Relaxed crystal structures

Ga2SnBr8 (C2/m), relaxed in optB86b-vdW:
{"group": "C2/m", "cell": {"a": 14, "b": 8.041, "c": 6.636, "beta": 96.08}, "sites": [["Ga", "4i", 0.1848, 0, 0.6319], ["Sn", "2a", 0, 0, 0], ["Br", "4i", 0.1846, 0, 0.2727], ["Br", "4i", 0.3432, 0, 0.7726], ["Br", "8j", 0.0955, 0.2345, 0.7322]]}

SnBr2 (Pnma), relaxed in optB86b-vdW:
{"group": "Pnma", "cell": {"a": 8.206, "b": 4.53, "c": 9.781}, "sites": [["Sn", "4c", 0.2278, 0.25, 0.0724], ["Br", "4c", 0.142, 0.25, 0.4162], ["Br", "4c", 0.0171, 0.25, 0.8426]]}

PbSnBr4 (Pmn21), relaxed in optB86b-vdW:
{"group": "Pmn2_1", "cell": {"a": 4.641, "b": 8.084, "c": 9.654}, "sites": [["Sn", "2a", 0, 0.9684, 0.078], ["Pb", "2a", 0, 0.4954, 0.4104], ["Br", "2a", 0, 0.9018, 0.4199], ["Br", "2a", 0, 0.3824, 0.0826], ["Br", "2a", 0, 0.7602, 0.8422], ["Br", "2a", 0, 0.2743, 0.663]]}

Lu2SnBr8 (C2/m), relaxed in optB86b-vdW:
{"group": "C2/m", "cell": {"a": 14.61, "b": 8.039, "c": 6.242, "beta": 91.02}, "sites": [["Sn", "2a", 0, 0, 0], ["Lu", "4e", 0.25, 0.25, 0], ["Br", "4i", 0.1763, 0, 0.26], ["Br", "4i", 0.325, 0, 0.7569], ["Br", "8j", 0.0966, 0.2542, 0.7489]]}

AlAcSnBr8 (I-4), relaxed in optB86b-vdW:
{"group": "I-4", "cell": {"a": 7.012, "c": 14.718}, "sites": [["Al", "2a", 0, 0, 0], ["Sn", "2b", 0, 0, 0.5], ["Ac", "2d", 0, 0.5, 0.75], ["Br", "8g", 0.2062, 0.1856, 0.0889], ["Br", "8g", 0.8237, 0.7968, 0.3417]]}

PbAlSnBr7 (P3), relaxed in optB86b-vdW:
{"group": "P3", "cell": {"a": 7.877, "c": 6.552}, "sites": [["Al", "1a", 0, 0, 0.89], ["Br", "1a", 0, 0, 0.5444], ["Pb", "1b", "1/3", "2/3", 0.2849], ["Sn", "1c", "2/3", "1/3", 0.2963], ["Br", "3d", 0.2719, -0.0093, 0.0256], ["Br", "3d", 0.5311, 0.0073, 0.5448]]}

LaSnBr5 (Amm2), relaxed in optB86b-vdW:
{"group": "Amm2", "cell": {"a": 4.101, "b": 9.204, "c": 12.089}, "sites": [["La", "2a", 0, 0, 0], ["Sn", "2b", 0.5, 0, 0.4904], ["Br", "2b", 0.5, 0, 0.8224], ["Br", "4d", 0, 0.1856, 0.386], ["Br", "4e", 0.5, 0.1879, 0.119]]}

Lu2SnBr8 (P2), relaxed in optB86b-vdW:
{"group": "P2", "cell": {"a": 6.553, "b": 7.994, "c": 6.958, "beta": 93}, "sites": [["Lu", "1a", 0, 0.145, 0], ["Lu", "1b", 0, 0.8599, 0.5], ["Sn", "1c", 0.5, 0.6039, 0], ["Br", "2e", 0.2345, 0.1087, 0.6876], ["Br", "2e", 0.2379, 0.892, 0.1847], ["Br", "2e", 0.2538, 0.365, 0.1838], ["Br", "2e", 0.245, 0.6143, 0.6417]]}

PbSnBr4 (P21), relaxed in rev-vdW-DF2:
{"group": "P2_1", "cell": {"a": 7.639, "b": 7.224, "c": 7.122, "beta": 89.99}, "sites": [["Sn", "2a", 0.0661, 0.02, 0.7764], ["Pb", "2a", 0.5534, 0.0349, 0.2191], ["Br", "2a", 0.2537, 0.3087, 0.0737], ["Br", "2a", 0.605, 0.6433, 0.397], ["Br", "2a", 0.8908, 0.1649, 0.4115], ["Br", "2a", 0.2466, 0.8085, 0.0636]]}

ZnThSnBr8 (I-4), relaxed in optB86b-vdW:
{"group": "I-4", "cell": {"a": 6.825, "c": 14.489}, "sites": [["Zn", "2a", 0, 0, 0], ["Sn", "2b", 0, 0, 0.5], ["Th", "2d", 0, 0.5, 0.75], ["Br", "8g", 0.2582, 0.1689, 0.0836], ["Br", "8g", 0.821, 0.7864, 0.3265]]}

MgThSnBr8 (I-4), relaxed in optB86b-vdW:
{"group": "I-4", "cell": {"a": 6.916, "c": 14.432}, "sites": [["Mg", "2a", 0, 0, 0], ["Sn", "2b", 0, 0, 0.5], ["Th", "2d", 0, 0.5, 0.75], ["Br", "8g", 0.2685, 0.1709, 0.0839], ["Br", "8g", 0.8162, 0.7832, 0.3266]]}

ZnThSnBr8 (P222), relaxed in optB86b-vdW:
{"group": "P222", "cell": {"a": 7.078, "b": 7.018, "c": 6.733}, "sites": [["Th", "1a", 0, 0, 0], ["Sn", "1e", 0.5, 0.5, 0], ["Zn", "1f", 0.5, 0, 0.5], ["Br", "4u", 0.3083, 0.1892, 0.2718], ["Br", "4u", 0.8264, 0.3043, 0.2192]]}

CdThSnBr8 (I-4), relaxed in optB86b-vdW:
{"group": "I-4", "cell": {"a": 6.999, "c": 14.479}, "sites": [["Cd", "2a", 0, 0, 0], ["Sn", "2b", 0, 0, 0.5], ["Th", "2d", 0, 0.5, 0.75], ["Br", "8g", 0.2762, 0.177, 0.0858], ["Br", "8g", 0.8108, 0.7837, 0.3274]]}

ZnThSnBr8 (I-4), relaxed in r2SCAN:
{"group": "I-4", "cell": {"a": 6.904, "c": 14.539}, "sites": [["Zn", "2a", 0, 0, 0], ["Sn", "2b", 0, 0, 0.5], ["Th", "2d", 0, 0.5, 0.75], ["Br", "8g", 0.2565, 0.1669, 0.082], ["Br", "8g", 0.8188, 0.7939, 0.3268]]}
